Relaxed structures from a DFT study of an O vacancy near the interface of SiO2 on the polar faces of 4H-SiC

They can include metastable forms and reference structures, such as a clean host or a free molecule. Learned potentials proposed many of the starting structures, and made any amorphous part.

A periodic cell (C91H8O62Si120, charge +2), relaxed in r2SCAN:
281
Lattice="11.0972 0 0 -0.4268 11.089 0 -0.8096 0.6209 25.9901" pbc="T T T"
C 4.042 4.642 0.469
C 0.851 5.321 0.489
C 4.927 1.643 0.636
C 3.179 7.649 0.586
C 7.968 1.054 0.703
C 1.874 2.404 0.736
C 6.163 6.867 0.696
C 8.282 9.034 0.701
C 2.318 10.585 0.746
C 10.854 0.11 0.76
C 9.994 3.034 0.831
C 7.022 3.897 0.765
C 9.168 6.07 0.845
C 0.186 8.293 0.795
C 5.306 9.825 0.776
Si 2.676 5.862 1.03
Si 3.616 2.912 1.211
Si 6.585 2.182 1.327
Si 0.585 3.63 1.304
Si 5.717 5.14 1.274
Si 4.876 8.09 1.32
Si 1.9 8.837 1.313
Si 7.032 10.329 1.253
Si 4.031 11.056 1.35
Si 1.454 0.68 1.367
Si 8.715 4.314 1.406
Si -0.228 6.584 1.416
Si 7.845 7.334 1.353
Si 9.984 9.504 1.375
Si 9.626 1.354 1.504
C 3.615 2.906 3.144
C 2.727 5.851 3.055
C 1.466 0.681 3.248
C 6.594 2.152 3.218
C 0.616 3.637 3.21
C 5.719 5.115 3.178
C 7.873 7.324 3.233
C 4.875 8.078 3.204
C 1.905 8.816 3.211
C 7.035 10.318 3.181
C 4.033 11.043 3.231
C 9.597 1.386 3.335
C 8.724 4.357 3.271
C -0.221 6.578 3.272
C 10 9.525 3.256
Si 3.179 1.19 3.843
Si 5.3 3.394 3.826
Si 2.329 4.146 3.786
Si 7.425 5.601 3.85
Si 4.425 6.346 3.786
Si 1.494 7.081 3.825
Si 6.584 8.579 3.829
Si 6.165 0.434 3.852
Si 0.208 1.918 3.893
Si 8.29 2.635 3.889
Si 10.44 4.855 3.874
Si 9.579 7.81 3.879
Si 3.601 9.316 3.852
Si 0.617 10.037 3.867
Si 8.722 10.753 3.898
C 6.169 0.42 5.747
C 3.183 1.178 5.748
C 5.311 3.382 5.729
C 2.34 4.132 5.711
C 7.436 5.6 5.741
C 4.445 6.345 5.703
C 1.494 7.079 5.729
C 6.587 8.569 5.728
C 3.606 9.309 5.748
C 0.201 1.909 5.776
C 8.293 2.632 5.767
C 10.441 4.853 5.756
C 9.585 7.809 5.763
C 0.622 10.035 5.764
C 8.723 10.755 5.778
Si 1.482 0.674 6.393
Si 9.582 1.399 6.38
Si 6.585 2.138 6.375
Si 3.611 2.896 6.375
Si 0.64 3.634 6.372
Si 8.727 4.363 6.366
Si 5.725 5.113 6.35
Si 2.761 5.846 6.37
Si -0.212 6.58 6.362
Si 7.866 7.329 6.359
Si 4.882 8.066 6.36
Si 1.909 8.8 6.381
Si 10.014 9.532 6.396
Si 7.016 10.279 6.395
Si 4.037 11.028 6.384
C 8.729 4.363 8.244
C 5.722 5.117 8.236
C -0.212 6.586 8.241
C 7.86 7.338 8.235
C 1.477 0.676 8.285
C 9.577 1.396 8.255
C 6.578 2.13 8.258
C 3.611 2.891 8.277
C 0.644 3.634 8.254
C 2.757 5.847 8.271
C 4.884 8.067 8.258
C 1.905 8.801 8.273
C 10.011 9.54 8.28
C 7.012 10.284 8.285
C 4.032 11.025 8.282
Si 6.991 3.86 8.839
Si 9.165 6.117 8.828
Si 7.875 0.919 8.921
Si 4.882 1.653 8.943
Si 1.911 2.403 8.927
Si 10.04 3.109 8.855
Si 4.033 4.61 8.919
Si 1.055 5.349 8.914
Si 6.164 6.833 8.89
Si 3.19 7.567 8.918
Si 0.201 8.302 8.904
Si 8.298 9.048 8.908
Si 5.309 9.785 8.925
Si 2.332 10.525 8.917
Si -0.661 11.268 8.913
C 10.051 3.096 10.719
C 6.981 3.852 10.688
C 9.16 6.124 10.676
C 7.877 0.926 10.828
C 1.906 2.414 10.831
C 4.035 4.612 10.825
C 1.051 5.346 10.822
C 6.163 6.833 10.785
C 3.191 7.571 10.822
C 0.192 8.298 10.793
C 8.294 9.048 10.8
C 5.307 9.787 10.827
C 2.325 10.527 10.804
C -0.67 11.279 10.802
C 4.877 1.654 10.87
Si 8.721 4.366 11.114
Si 1.468 0.682 11.424
Si 5.765 5.1 11.403
Si -0.263 6.567 11.412
Si 7.875 7.306 11.403
Si 1.891 8.805 11.433
Si 10.008 9.549 11.412
Si 9.582 1.431 11.474
Si 6.601 2.17 11.466
Si 3.596 2.907 11.517
Si 0.6 3.629 11.475
Si 2.76 5.85 11.47
Si 4.896 8.066 11.48
Si 7.015 10.285 11.456
Si 4.016 11.003 11.495
C 8.746 4.33 12.837
C 1.478 0.677 13.275
C 5.819 5.077 13.277
C -0.285 6.532 13.309
C 7.903 7.267 13.293
C 1.878 8.796 13.302
C 10.017 9.557 13.276
C 7.021 10.277 13.338
C 9.585 1.449 13.444
C 6.62 2.175 13.392
C 0.567 3.624 13.418
C 2.785 5.859 13.37
C 4.921 8.053 13.415
C 4.019 10.978 13.41
C 3.583 2.92 13.472
Si 7.634 5.438 13.821
Si 8.352 2.88 13.907
Si 10.193 4.795 13.875
Si 4.554 6.299 13.946
Si 1.418 7.075 13.919
Si 9.594 7.817 13.87
Si 0.615 10.047 13.908
Si 6.167 0.428 13.987
Si 3.161 1.147 13.988
Si 0.226 1.874 14.019
Si 5.346 3.414 13.985
Si 6.661 8.527 13.987
Si 8.726 10.776 13.957
Si 2.244 4.198 14.065
Si 3.553 9.216 14.058
C 8.713 4.412 15.166
H 1.253 7.149 15.364
O 9.537 7.946 15.495
O 0.666 10.213 15.547
O 6.061 0.431 15.594
O 2.954 1.02 15.613
O 5.518 3.626 15.608
O 4.801 6.16 15.566
O 6.991 8.56 15.611
O 8.733 10.515 15.582
O 0.436 1.661 15.67
O 1.981 4.482 15.669
O 3.319 8.934 15.663
Si 8.487 9.005 16.164
Si 1.529 0.54 16.255
H 8.69 4.453 16.252
Si 5.186 4.911 16.548
H 10.413 1.775 17.131
Si 2.389 5.126 17.117
O 2.435 6.741 17.097
Si 3.076 8.236 17.134
Si 6.23 0.732 17.166
O 7.455 1.771 17.326
O 3.871 4.559 17.412
O 6.276 5.276 17.672
O 8.76 8.946 17.725
O 4.888 1.431 17.756
O 4.545 8.163 17.786
O 1.212 11.488 17.85
O 6.094 10.38 17.861
O 10.016 1.505 17.969
O 2.088 9.098 18.079
O 1.487 4.561 18.329
Si 8.609 2.135 18.404
O 8.73 3.757 18.531
Si 5.583 9.048 18.641
O 8.954 6.464 18.711
O 6.777 8.042 19.049
Si 8.39 7.966 18.959
Si 1.472 10.308 18.967
Si 4.553 2.198 19.151
O 2.984 2.569 19.257
Si 5.885 5.028 19.273
O 5.479 3.473 19.412
Si 8.707 5.06 19.5
Si 1.877 3.669 19.644
H 4.835 5.925 19.743
O 0.065 9.985 19.681
O 8.162 1.424 19.79
O 4.85 9.545 19.976
O 0.518 2.974 20.189
O 7.232 5.21 20.151
O 2.502 10.654 20.188
O 4.965 1.155 20.306
O 9.035 8.569 20.298
O 9.804 4.857 20.665
Si 4.06 10.752 20.675
Si 10.086 9.663 20.844
O 2.458 4.614 20.86
Si 8.674 1.146 21.292
Si -0.514 3.582 21.299
O 9.26 10.964 21.343
O 9.521 2.461 21.745
O 1.088 6.677 21.718
Si 1.667 5.216 22.142
O -0.252 8.972 22.106
O 7.355 0.919 22.228
O 4.528 10.644 22.225
O 0.441 4.186 22.484
Si 0.334 7.641 22.773
Si 5.628 11.493 23.069
O 2.516 5.465 23.509
O -0.792 6.759 23.533
O 5.218 1.516 23.868
O 1.369 7.981 23.957
O 4.202 3.713 24.217
O 9.802 2.007 24.324
O 9.247 4.493 24.272
O 5.068 6.026 24.293
O 6.775 8.202 24.305
O 4.07 8.311 24.27
O 2.49 10.225 24.347
O 8.742 10.351 24.335
O 6.179 10.613 24.301
O 0.026 11.208 24.329
O 2.593 1.668 24.368
Si 3.695 5.173 24.577
Si 4.082 2.218 24.735
Si 2.572 8.664 24.743
Si 9.914 5.907 24.827
Si 5.38 7.526 24.814
Si 7.349 9.656 24.83
Si 1.519 11.371 24.891
Si 9.658 11.6 24.879
Si 8.892 3.12 25.079
O 7.491 2.154 25.314
O 8.595 6.701 25.413
H 1.013 3.012 25.628
H 6.264 4.502 25.661
H -0.648 8.867 25.689
H 4.48 10.465 25.674

A periodic cell (C91H8O62Si120, charge +2), relaxed in r2SCAN:
281
Lattice="11.0972 0 0 -0.4268 11.089 0 -0.8096 0.6209 25.9901" pbc="T T T"
C 4.063 4.636 0.507
C 4.925 1.632 0.636
C 3.166 7.631 0.635
C 10.84 0.121 0.739
C 7.941 1.033 0.745
C 1.886 2.382 0.721
C 9.991 3.069 0.716
C 6.148 6.865 0.695
C 8.266 9.033 0.693
C 2.309 10.561 0.736
C 7.021 3.889 0.769
C 9.172 6.062 0.829
C 0.175 8.302 0.788
C 5.292 9.818 0.773
C 1.027 5.344 0.89
Si 3.624 2.898 1.225
Si 2.775 5.864 1.18
Si 0.606 3.598 1.289
Si 5.732 5.132 1.297
Si 7.835 7.337 1.347
Si 4.871 8.092 1.334
Si 1.889 8.827 1.34
Si 7.017 10.318 1.275
Si 1.453 0.664 1.358
Si 6.578 2.173 1.351
Si 8.72 4.309 1.386
Si -0.213 6.597 1.414
Si 9.973 9.511 1.367
Si 4.023 11.044 1.352
Si 9.624 1.366 1.477
C 3.613 2.903 3.15
C 1.463 0.676 3.239
C 6.585 2.156 3.231
C 0.612 3.625 3.219
C 8.731 4.359 3.248
C 5.727 5.117 3.192
C 2.761 5.855 3.154
C 7.871 7.325 3.224
C 4.877 8.08 3.214
C 1.899 8.813 3.224
C 9.993 9.534 3.246
C 7.027 10.317 3.188
C 4.027 11.04 3.23
C 9.596 1.401 3.307
C -0.231 6.587 3.285
Si 3.179 1.183 3.847
Si 5.302 3.392 3.839
Si 2.336 4.131 3.806
Si 7.434 5.6 3.85
Si 4.461 6.353 3.832
Si 1.494 7.083 3.85
Si 6.587 8.58 3.836
Si 6.162 0.434 3.857
Si 0.205 1.902 3.893
Si 8.289 2.638 3.883
Si 10.441 4.853 3.872
Si 9.572 7.821 3.881
Si 3.602 9.314 3.862
Si 0.613 10.036 3.872
Si 8.72 10.761 3.888
C 6.165 0.422 5.748
C 3.18 1.178 5.749
C 5.307 3.386 5.738
C 2.336 4.13 5.724
C 7.44 5.602 5.739
C 4.454 6.351 5.732
C 1.488 7.082 5.745
C 6.588 8.572 5.732
C 0.197 1.91 5.775
C 8.292 2.639 5.761
C 10.441 4.857 5.756
C 9.581 7.816 5.765
C 3.604 9.31 5.755
C 0.618 10.039 5.765
C 8.721 10.766 5.768
Si 1.479 0.677 6.395
Si 9.575 1.405 6.379
Si 6.58 2.142 6.374
Si 3.609 2.896 6.382
Si 0.635 3.635 6.375
Si 8.724 4.367 6.366
Si 5.729 5.114 6.361
Si 2.76 5.849 6.378
Si -0.221 6.587 6.367
Si 7.861 7.334 6.362
Si 4.883 8.076 6.374
Si 1.904 8.808 6.388
Si 10.008 9.543 6.395
Si 7.013 10.285 6.393
Si 4.033 11.032 6.388
C 8.729 4.366 8.244
C 5.724 5.119 8.242
C -0.216 6.589 8.245
C 7.86 7.34 8.237
C 1.475 0.68 8.286
C 9.576 1.401 8.254
C 6.579 2.134 8.257
C 3.61 2.894 8.281
C 0.64 3.637 8.257
C 2.756 5.849 8.276
C 4.884 8.073 8.267
C 1.904 8.805 8.277
C 10.008 9.545 8.279
C 7.012 10.288 8.284
C 4.031 11.029 8.284
Si 6.991 3.863 8.839
Si 9.161 6.121 8.83
Si 7.872 0.923 8.918
Si 4.88 1.657 8.942
Si 1.908 2.407 8.928
Si 10.036 3.115 8.854
Si 4.032 4.614 8.921
Si 1.052 5.354 8.914
Si 6.162 6.838 8.893
Si 3.187 7.573 8.92
Si 0.197 8.309 8.904
Si 8.296 9.053 8.907
Si 5.307 9.791 8.926
Si 2.329 10.53 8.918
Si -0.665 11.274 8.912
C 10.048 3.101 10.719
C 6.981 3.855 10.69
C 9.158 6.127 10.68
C 7.876 0.929 10.828
C 1.904 2.417 10.833
C 4.034 4.616 10.827
C 1.049 5.35 10.824
C 6.162 6.837 10.789
C 3.189 7.574 10.825
C 0.189 8.303 10.794
C 8.292 9.052 10.8
C 5.306 9.791 10.829
C 2.322 10.532 10.806
C -0.672 11.282 10.803
C 4.876 1.657 10.87
Si 8.722 4.367 11.112
Si 1.468 0.684 11.423
Si 5.765 5.103 11.401
Si -0.262 6.571 11.411
Si 7.875 7.309 11.401
Si 1.891 8.808 11.431
Si 10.008 9.552 11.41
Si 9.581 1.433 11.469
Si 6.601 2.172 11.463
Si 3.597 2.91 11.514
Si 0.6 3.631 11.472
Si 2.76 5.853 11.469
Si 4.897 8.069 11.477
Si 7.016 10.287 11.454
Si 4.016 11.007 11.491
C 8.744 4.337 12.837
C 1.474 0.681 13.277
C 5.816 5.082 13.278
C -0.287 6.538 13.31
C 7.9 7.273 13.295
C 1.875 8.8 13.303
C 10.014 9.562 13.277
C 7.019 10.282 13.339
C 9.582 1.454 13.443
C 6.618 2.178 13.392
C 0.565 3.629 13.421
C 2.782 5.862 13.373
C 4.918 8.057 13.416
C 4.016 10.983 13.409
C 3.582 2.924 13.473
Si 7.633 5.445 13.816
Si 8.352 2.882 13.902
Si 10.195 4.8 13.871
Si 4.553 6.303 13.943
Si 1.418 7.079 13.916
Si 9.594 7.821 13.868
Si 0.615 10.05 13.904
Si 6.165 0.43 13.98
Si 3.16 1.151 13.983
Si 0.223 1.878 14.014
Si 5.346 3.416 13.981
Si 6.66 8.532 13.984
Si 8.726 10.781 13.952
Si 2.244 4.2 14.063
Si 3.553 9.22 14.05
C 8.713 4.414 15.16
H 1.253 7.152 15.362
O 9.537 7.951 15.497
O 0.667 10.215 15.548
O 6.049 0.427 15.592
O 2.953 1.028 15.612
O 5.516 3.626 15.609
O 4.797 6.162 15.569
O 6.989 8.567 15.614
O 8.733 10.523 15.583
O 0.428 1.663 15.671
O 1.988 4.478 15.677
O 3.323 8.94 15.662
Si 1.527 0.545 16.244
H 8.69 4.457 16.247
Si 8.487 9.012 16.156
Si 5.187 4.912 16.542
H 10.403 1.743 17.116
Si 2.397 5.129 17.116
O 2.438 6.744 17.103
Si 3.078 8.238 17.124
Si 6.221 0.736 17.156
O 7.448 1.775 17.31
O 3.879 4.563 17.424
O 6.277 5.276 17.674
O 8.759 8.954 17.723
O 4.886 1.444 17.758
O 4.544 8.166 17.788
O 1.208 11.496 17.845
O 6.085 10.393 17.871
O 10.013 1.509 17.97
O 2.089 9.099 18.075
O 1.503 4.578 18.349
Si 8.599 2.132 18.387
O 8.722 3.754 18.533
Si 5.578 9.054 18.64
O 8.95 6.463 18.702
Si 8.388 7.968 18.946
Si 1.473 10.313 18.95
O 6.778 8.052 19.056
Si 4.56 2.202 19.157
O 2.994 2.582 19.285
Si 5.878 5.031 19.269
O 5.487 3.475 19.43
Si 8.695 5.061 19.487
Si 1.886 3.681 19.657
H 4.828 5.927 19.745
O 0.068 9.983 19.676
O 8.142 1.42 19.772
O 4.847 9.54 19.983
O 0.525 2.981 20.197
O 7.226 5.224 20.155
O 2.495 10.661 20.179
O 4.97 1.15 20.307
O 9.046 8.549 20.296
O 9.784 4.857 20.668
Si 4.049 10.75 20.669
Si 10.079 9.669 20.822
O 2.434 4.613 20.904
Si 8.655 1.139 21.269
Si -0.527 3.575 21.282
O 9.242 10.959 21.322
O 9.51 2.451 21.719
O 1.055 6.668 21.764
O -0.265 8.991 22.111
O 7.345 0.908 22.217
Si 1.645 5.203 22.186
O 4.497 10.644 22.227
O 0.381 4.197 22.51
Si 0.227 7.622 22.754
Si 5.604 11.504 23.05
O 9.983 6.709 23.191
O 2.486 5.476 23.548
O 5.222 1.563 23.82
O 8.627 4.388 23.988
O 1.102 7.834 24.101
O 4.121 3.698 24.227
Si 9.135 5.874 24.191
O 2.631 1.564 24.347
O 9.716 2.034 24.289
O 5.074 5.992 24.302
O 3.912 8.174 24.267
O 6.694 8.214 24.29
O 2.315 10.072 24.3
O 8.694 10.371 24.324
O 6.128 10.621 24.294
O -0.017 11.268 24.307
Si 3.676 5.168 24.612
Si 4.078 2.195 24.737
Si 5.3 7.516 24.819
Si 2.416 8.537 24.776
Si 7.299 9.675 24.831
Si 1.485 11.312 24.88
Si 9.616 11.628 24.865
Si 8.715 3.064 25.027
O 7.387 2.106 25.322
O 8.567 6.737 25.361
H 1.029 2.981 25.613
H 6.224 4.488 25.665
H -0.647 8.884 25.683
H 4.455 10.446 25.67

A periodic cell (C91H8O62Si120, charge -2), relaxed in r2SCAN:
281
Lattice="11.0972 0 0 -0.4268 11.089 0 -0.8096 0.6209 25.9901" pbc="T T T"
C 4.054 4.641 0.532
C 4.925 1.631 0.641
C 1.885 2.387 0.739
C 9.992 3.067 0.721
C 6.149 6.861 0.715
C 3.157 7.627 0.656
C 8.269 9.031 0.71
C 10.839 0.129 0.756
C 7.936 1.031 0.773
C 7.021 3.893 0.798
C 1.037 5.355 0.814
C 9.205 6.051 0.799
C 0.177 8.296 0.815
C 5.293 9.811 0.794
C 2.304 10.57 0.753
Si 3.547 2.886 1.192
Si 0.67 3.632 1.231
Si 2.7 5.842 1.193
Si 1.468 0.748 1.334
Si 5.717 5.124 1.309
Si 7.869 7.308 1.333
Si 4.86 8.08 1.341
Si 1.883 8.831 1.344
Si 7.022 10.32 1.284
Si 4.016 11.049 1.349
Si 6.573 2.178 1.359
Si 8.745 4.316 1.377
Si -0.157 6.536 1.399
Si 9.989 9.512 1.371
Si 9.638 1.391 1.47
C 3.629 2.907 3.174
C 0.607 3.619 3.236
C 5.733 5.119 3.216
C 2.79 5.86 3.181
C 7.879 7.321 3.23
C 4.88 8.078 3.233
C 1.901 8.812 3.242
C 7.03 10.315 3.205
C 4.029 11.041 3.242
C 1.461 0.666 3.26
C 9.601 1.403 3.319
C 6.587 2.158 3.252
C 8.737 4.36 3.263
C -0.234 6.592 3.297
C 9.996 9.533 3.262
Si 3.172 1.194 3.837
Si 5.299 3.394 3.843
Si 2.329 4.132 3.792
Si 7.445 5.596 3.845
Si 4.454 6.346 3.844
Si 1.496 7.067 3.841
Si 6.594 8.572 3.829
Si 6.162 0.436 3.855
Si 0.22 1.921 3.888
Si 8.3 2.642 3.877
Si 10.461 4.851 3.865
Si 9.589 7.808 3.877
Si 3.602 9.312 3.858
Si 0.618 10.041 3.869
Si 8.73 10.766 3.883
C 2.342 4.129 5.738
C 6.593 8.571 5.743
C 6.168 0.423 5.76
C 3.183 1.178 5.763
C 0.2 1.903 5.792
C 8.298 2.638 5.773
C 5.316 3.39 5.761
C 10.442 4.858 5.772
C 7.447 5.603 5.753
C 4.467 6.352 5.758
C 1.493 7.08 5.758
C 9.581 7.819 5.778
C 3.608 9.309 5.768
C 0.62 10.033 5.782
C 8.724 10.766 5.779
Si 1.478 0.676 6.389
Si 9.584 1.405 6.375
Si 6.587 2.146 6.372
Si 3.61 2.9 6.375
Si 0.639 3.635 6.365
Si 8.734 4.369 6.364
Si 5.736 5.118 6.364
Si 2.764 5.847 6.372
Si -0.218 6.585 6.36
Si 7.868 7.334 6.359
Si 4.888 8.074 6.371
Si 1.905 8.802 6.382
Si 10.01 9.539 6.391
Si 7.017 10.285 6.386
Si 4.033 11.033 6.382
C 7.863 7.338 8.248
C 1.479 0.677 8.297
C 9.578 1.399 8.263
C 6.583 2.133 8.269
C 3.614 2.892 8.293
C 0.644 3.634 8.264
C 8.732 4.363 8.259
C 5.731 5.117 8.26
C 2.76 5.848 8.289
C -0.213 6.589 8.254
C 4.888 8.074 8.279
C 1.908 8.804 8.289
C 10.011 9.544 8.29
C 7.016 10.287 8.293
C 4.035 11.028 8.294
Si 10.041 3.114 8.849
Si 6.995 3.864 8.841
Si 9.164 6.12 8.828
Si 7.877 0.925 8.913
Si 4.883 1.659 8.935
Si 1.91 2.408 8.92
Si 4.034 4.615 8.916
Si 1.053 5.353 8.906
Si 6.165 6.838 8.891
Si 3.189 7.572 8.915
Si 0.198 8.308 8.899
Si 8.298 9.053 8.902
Si 5.31 9.793 8.921
Si 2.331 10.53 8.914
Si -0.663 11.274 8.906
C 10.052 3.1 10.722
C 6.986 3.853 10.701
C 9.162 6.124 10.687
C 7.879 0.927 10.836
C 1.908 2.415 10.84
C 4.038 4.615 10.836
C 1.052 5.348 10.83
C 6.166 6.836 10.798
C 3.193 7.574 10.833
C 0.194 8.302 10.802
C 8.296 9.051 10.808
C 5.31 9.791 10.836
C 2.327 10.53 10.813
C -0.667 11.28 10.809
C 4.881 1.656 10.878
Si 8.733 4.359 11.11
Si 1.472 0.681 11.415
Si 5.771 5.097 11.396
Si -0.257 6.567 11.402
Si 7.882 7.305 11.394
Si 1.897 8.805 11.424
Si 10.014 9.549 11.402
Si 7.021 10.285 11.445
Si 9.588 1.431 11.456
Si 6.606 2.168 11.456
Si 3.601 2.906 11.503
Si 0.605 3.627 11.459
Si 2.764 5.849 11.459
Si 4.901 8.066 11.467
Si 4.021 11.004 11.481
C 8.739 4.342 12.839
C 1.476 0.681 13.28
C 5.816 5.084 13.284
C -0.285 6.538 13.312
C 7.901 7.275 13.298
C 1.878 8.801 13.306
C 10.016 9.563 13.28
C 7.022 10.282 13.341
C 9.585 1.456 13.448
C 6.62 2.179 13.399
C 0.565 3.63 13.424
C 2.783 5.863 13.373
C 4.919 8.059 13.419
C 4.018 10.984 13.41
C 3.583 2.924 13.476
Si 7.637 5.442 13.811
Si 8.356 2.883 13.896
Si 10.196 4.797 13.864
Si 4.554 6.303 13.933
Si 1.42 7.077 13.907
Si 9.596 7.819 13.859
Si 0.618 10.049 13.897
Si 8.729 10.781 13.944
Si 6.168 0.428 13.971
Si 3.163 1.15 13.974
Si 0.226 1.878 14.005
Si 5.348 3.415 13.973
Si 6.662 8.53 13.974
Si 3.557 9.221 14.041
Si 2.248 4.198 14.051
C 8.719 4.412 15.165
H 1.259 7.152 15.354
O 9.538 7.949 15.494
O 0.669 10.213 15.548
O 6.048 0.414 15.589
O 2.957 1.026 15.61
O 5.511 3.627 15.61
O 4.793 6.169 15.567
O 6.986 8.564 15.612
O 8.732 10.52 15.581
O 0.432 1.663 15.672
O 1.999 4.48 15.673
O 3.331 8.949 15.665
Si 8.484 9.007 16.145
Si 1.531 0.545 16.238
H 8.699 4.452 16.251
Si 5.19 4.919 16.532
Si 6.216 0.73 17.148
H 10.392 1.745 17.091
Si 2.403 5.134 17.107
O 2.445 6.751 17.102
Si 3.083 8.246 17.121
O 7.441 1.769 17.303
O 3.885 4.576 17.423
O 4.879 1.435 17.747
O 6.28 5.287 17.662
O 8.751 8.946 17.713
O 4.545 8.17 17.795
O 1.218 11.496 17.84
O 10.002 1.504 17.943
O 6.082 10.391 17.871
O 2.094 9.103 18.075
O 1.504 4.585 18.331
Si 8.593 2.123 18.384
O 8.707 3.746 18.514
O 8.941 6.455 18.681
Si 5.579 9.058 18.651
Si 8.393 7.963 18.944
Si 1.473 10.317 18.957
Si 4.561 2.202 19.146
O 6.78 8.055 19.057
O 3.006 2.609 19.267
Si 5.892 5.024 19.258
O 5.511 3.463 19.392
Si 8.707 5.051 19.479
Si 1.889 3.702 19.656
H 4.835 5.907 19.74
O 0.064 9.991 19.661
O 8.139 1.399 19.756
O 4.843 9.548 19.986
O 0.534 2.965 20.148
O 7.236 5.217 20.138
O 2.503 10.667 20.174
O 4.968 1.151 20.291
O 9.066 8.54 20.275
O 9.818 4.834 20.618
Si 4.053 10.759 20.693
Si -1 9.651 20.84
O 2.425 4.649 20.878
Si 8.652 1.123 21.268
Si -0.505 3.554 21.262
O 9.234 10.941 21.291
O 9.522 2.433 21.663
O 0.983 6.644 21.776
O -0.23 8.989 22.09
O 7.333 0.899 22.185
Si 1.632 5.215 22.199
O 4.508 10.661 22.235
O 0.42 4.138 22.459
Si 0.123 7.577 22.798
Si 5.613 11.526 23.085
O 9.837 6.791 23.154
O 2.499 5.485 23.524
O 5.233 1.609 23.793
O 8.438 4.4 24.006
O 1.083 7.817 24.082
O 4.087 3.702 24.227
O 2.682 1.509 24.299
O 9.615 2.023 24.263
Si 9.439 5.709 24.328
O 5.034 5.998 24.314
O 3.89 8.188 24.292
O 6.653 8.241 24.305
O 2.251 10.054 24.316
O 8.694 10.38 24.335
O 6.146 10.644 24.306
O -0.034 11.319 24.307
H -0.412 5.06 24.673
Si 3.643 5.167 24.654
Si 4.073 2.202 24.751
Si 5.28 7.514 24.844
Si 2.374 8.521 24.8
Si 7.309 9.669 24.854
Si 1.465 11.33 24.903
Si 9.6 11.667 24.889
Si 8.655 3.115 25.012
O 8.601 6.681 25.344
O 7.343 2.11 25.355
H 6.232 4.504 25.693
H -0.648 8.868 25.709
H 4.449 10.433 25.691
